Relaxed surfaces of NbGaRh2 (I4/mmm)

Miller indices refer to the conventional cell with roughly a = 3.9 Å, c = 7.5 Å. A slab's termination, or an adsorbate's site, needn't be the most stable one. Unless it was free, the lattice is the bulk crystal's, which may come from another functional.

A (112) slab (4 Ga, 4 Nb and 8 Rh atoms), relaxed in RPBE:
16
Lattice="4.6979 0 0 0 5.7325 0 0 0 21.5929" pbc="T T F"
Ga 2.035 0 7.192
Rh 4.411 1.396 7.466
Nb 2.067 2.866 7.543
Rh 4.411 4.336 7.466
Nb 4.654 0 9.619
Ga 4.63 2.866 9.605
Rh 2.278 1.417 9.651
Rh 2.278 4.315 9.651
Rh 0.671 1.449 11.942
Rh 0.671 4.284 11.942
Ga 3.018 0 11.988
Nb 2.993 2.866 11.974
Nb 0.882 0 14.05
Rh 3.236 1.47 14.126
Rh 3.236 4.263 14.126
Ga 0.914 2.866 14.401

A (112) slab with H added as an adsorbate (8 Ga, 1 H, 8 Nb and 16 Rh atoms), relaxed in RPBE with the first 16 atoms held:
33
Lattice="4.6979 5.7325 0 -4.6979 5.7325 0 0 0 21.5929" pbc="T T F"
Ga -2.663 5.732 5.942
Ga 2.035 5.732 5.942
Rh -0.287 1.396 6.216
Rh -0.287 4.336 6.216
Rh -0.287 7.129 6.216
Rh -0.287 10.068 6.216
Nb 2.067 2.866 6.293
Nb 2.067 8.599 6.293
Ga -0.068 2.866 8.355
Rh -2.42 4.315 8.401
Rh 2.278 4.315 8.401
Nb -0.044 5.732 8.369
Nb 4.654 5.732 8.369
Rh -2.42 7.15 8.401
Rh 2.278 7.15 8.401
Ga -0.068 8.599 8.355
Rh 0.665 1.443 10.706
Nb -1.739 2.874 10.719
Rh 0.67 4.288 10.691
Ga -1.681 5.733 10.707
Ga 3.02 5.732 10.734
Rh 0.67 7.177 10.691
Nb -1.739 8.591 10.718
Rh 0.665 10.022 10.707
Nb -3.635 5.732 12.844
Nb 0.996 5.732 12.825
Rh -1.319 4.276 12.858
Rh 3.347 4.265 12.888
Rh -1.319 7.19 12.859
Rh 3.348 7.198 12.887
Ga 1.049 2.868 13.154
Ga 1.049 8.596 13.154
H 4.056 5.726 13.91

A (112) slab with H added as an adsorbate (8 Ga, 1 H, 8 Nb and 16 Rh atoms), relaxed in RPBE with the first 16 atoms held:
33
Lattice="4.6979 5.7325 0 -4.6979 5.7325 0 0 0 21.5929" pbc="T T F"
Ga -2.663 5.732 5.942
Ga 2.035 5.732 5.942
Rh -0.287 1.396 6.216
Rh -0.287 4.336 6.216
Rh -0.287 7.129 6.216
Rh -0.287 10.068 6.216
Nb 2.067 2.866 6.293
Nb 2.067 8.599 6.293
Ga -0.068 2.866 8.355
Rh -2.42 4.315 8.401
Rh 2.278 4.315 8.401
Nb -0.044 5.732 8.369
Nb 4.654 5.732 8.369
Rh -2.42 7.15 8.401
Rh 2.278 7.15 8.401
Ga -0.068 8.599 8.355
Rh 0.651 1.439 10.701
Nb -1.744 2.871 10.715
Rh 0.659 4.282 10.679
Ga -1.688 5.732 10.72
Ga 3.001 5.732 10.733
Rh 0.659 7.18 10.679
Nb -1.744 8.593 10.715
Rh 0.651 10.023 10.701
Nb -3.682 5.732 12.837
Nb 0.956 5.731 12.831
Rh -1.375 4.264 12.863
Rh 3.351 4.281 12.893
Rh -1.374 7.199 12.862
Rh 3.352 7.183 12.892
Ga 0.992 2.866 13.14
Ga 0.992 8.597 13.141
H 2.693 5.731 13.917
